Relaxed surfaces of CoSb (P63/mmc)

Miller indices refer to the conventional cell with roughly a = 3.9 Å, c = 5.2 Å. A slab's termination, or an adsorbate's site, needn't be the most stable one. Unless it was free, the lattice is the bulk crystal's, which may come from another functional.

A (10-11) slab (16 Co and 16 Sb atoms), relaxed in r2SCAN:
32
Lattice="6.4415 0 0 2.311 7.4026 0 0 0 25.5106" pbc="T T F"
Co 4.333 6.734 7.341
Sb 6.185 0.049 8.252
Sb 7.34 3.829 8.268
Co 6.35 6.145 8.622
Sb 3.107 1.153 8.741
Co 5.261 2.386 8.708
Sb 4.203 4.639 8.755
Co 0.916 1.784 9.903
Co 2.043 5.442 9.944
Sb 6.308 6.174 11.12
Sb 5.177 2.463 11.185
Co 2.98 1.116 11.334
Co 4.131 4.809 11.357
Sb 3.092 7.169 11.546
Sb 1.942 3.471 11.577
Co 6.203 4.194 12.75
Co 5.033 0.462 12.76
Sb 2.853 1.185 13.932
Sb 4.014 4.89 13.963
Co 1.815 3.54 14.176
Co 2.974 7.25 14.153
Sb 6.058 2.193 14.324
Sb 7.238 5.885 14.39
Co 3.878 2.872 15.607
Co 5.062 6.617 15.566
Sb 0.591 0.017 16.754
Co 5.975 2.27 16.802
Sb 1.688 3.504 16.769
Co 7.197 5.915 16.888
Sb 3.896 0.827 17.242
Sb 5.05 4.608 17.258
Co 2.772 5.325 18.169

A (10-11) slab with H added as an adsorbate (16 Co, 1 H and 16 Sb atoms, net moment 0.1 μB), relaxed in r2SCAN with the first 17 atoms held:
33
Lattice="6.4415 0 0 2.311 7.4026 0 0 0 25.5106" pbc="T T F"
Co 4.333 6.734 6.091
Sb 6.185 0.049 7.002
Sb 7.34 3.829 7.018
Co 6.35 6.145 7.372
Sb 3.107 1.153 7.491
Co 5.261 2.386 7.458
Sb 4.203 4.639 7.505
Co 0.916 1.784 8.653
Co 2.043 5.442 8.694
Sb 5.177 2.463 9.935
Sb 6.308 6.174 9.87
Co 2.98 1.116 10.084
Co 4.131 4.809 10.107
Sb 1.942 3.471 10.327
Sb 3.092 7.169 10.296
Co 5.033 0.462 11.51
Co 6.203 4.194 11.5
Sb 2.856 1.174 12.671
Sb 4.012 4.893 12.717
Co 1.807 3.531 12.919
Co 2.984 7.249 12.9
Sb 6.067 2.184 13.063
Sb 7.255 5.887 13.162
Co 3.871 2.872 14.332
Co 5.048 6.629 14.396
Sb 0.476 0.042 15.455
Sb 1.629 3.438 15.483
Co 5.806 2.314 15.616
Co 6.976 5.958 15.727
Sb 3.696 0.95 16.131
Sb 4.794 4.62 16.134
Co 2.436 5.368 16.883
H 7.326 5.822 17.31

A (10-11) slab with S added as an adsorbate (16 Co, 1 S and 16 Sb atoms, net moment 1 μB), relaxed in r2SCAN with the first 17 atoms held:
33
Lattice="6.4415 0 0 2.311 7.4026 0 0 0 25.5106" pbc="T T F"
Co 4.333 6.734 6.091
Sb 6.185 0.049 7.002
Sb 7.34 3.829 7.018
Co 6.35 6.145 7.372
Sb 3.107 1.153 7.491
Co 5.261 2.386 7.458
Sb 4.203 4.639 7.505
Co 0.916 1.784 8.653
Co 2.043 5.442 8.694
Sb 5.177 2.463 9.935
Sb 6.308 6.174 9.87
Co 2.98 1.116 10.084
Co 4.131 4.809 10.107
Sb 1.942 3.471 10.327
Sb 3.092 7.169 10.296
Co 5.033 0.462 11.51
Co 6.203 4.194 11.5
Sb 2.854 1.153 12.695
Sb 4.007 4.901 12.69
Co 1.803 3.541 12.892
Co 2.969 7.239 12.879
Sb 6.065 2.186 13.069
Sb 7.236 5.89 13.233
Co 3.884 2.889 14.267
Co 5.024 6.568 14.39
Sb 0.552 0.012 15.431
Sb 1.699 3.503 15.445
Co 5.967 2.252 15.555
Co 7.053 5.972 15.892
Sb 3.799 0.96 15.991
Sb 5.005 4.498 16.066
Co 2.813 5.319 16.793
S 7.601 5.754 17.95

A (10-11) slab with S added as an adsorbate (16 Co, 1 S and 16 Sb atoms, net moment 5.1 μB), relaxed in r2SCAN with the first 17 atoms held:
33
Lattice="6.4415 0 0 2.311 7.4026 0 0 0 25.5106" pbc="T T F"
Co 4.333 6.734 6.091
Sb 6.185 0.049 7.002
Sb 7.34 3.829 7.018
Co 6.35 6.145 7.372
Sb 3.107 1.153 7.491
Co 5.261 2.386 7.458
Sb 4.203 4.639 7.505
Co 0.916 1.784 8.653
Co 2.043 5.442 8.694
Sb 5.177 2.463 9.935
Sb 6.308 6.174 9.87
Co 2.98 1.116 10.084
Co 4.131 4.809 10.107
Sb 1.942 3.471 10.327
Sb 3.092 7.169 10.296
Co 5.033 0.462 11.51
Co 6.203 4.194 11.5
Sb 4.047 4.862 12.638
Sb 2.819 1.192 12.675
Co 1.806 3.577 12.942
Co 2.933 7.223 12.962
Sb 6.052 2.197 13.088
Sb 7.153 5.92 13.174
Co 4.993 6.637 14.341
Co 3.821 2.91 14.366
Co 2.788 5.355 14.817
Co 5.825 2.257 15.548
Sb 1.592 3.334 15.551
Co 7.029 5.947 15.709
Sb 0.768 0.237 15.761
Sb 4.994 4.59 16.043
Sb 3.811 0.856 16.114
S 2.182 5.744 17.145
